Relaxed crystal structures

Cu2CrO5 (C2/c), relaxed in r2SCAN:
{"group": "C2/c", "cell": {"a": 7.838, "b": 7.837, "c": 7.21, "beta": 124.74}, "sites": [["Cu", "4a", 0, 0, 0], ["Cu", "4c", 0.25, 0.25, 0], ["Cr", "4e", 0, 0.597, 0.75], ["O", "4e", 0, 0.1233, 0.75], ["O", "8f", 0.208, 0.4673, 0.8558], ["O", "8f", 0.0113, 0.7174, 0.9378]]}

Cu2O(SeO4) (C2/c), relaxed in r2SCAN:
{"group": "C2/c", "cell": {"a": 7.868, "b": 8.012, "c": 7.262, "beta": 126.08}, "sites": [["Cu", "4a", 0, 0, 0], ["Cu", "4c", 0.25, 0.25, 0], ["Se", "4e", 0, 0.6044, 0.75], ["O", "4e", 0, 0.1219, 0.75], ["O", "8f", 0.1993, 0.47, 0.8461], ["O", "8f", 0.0188, 0.7174, 0.9468]]}
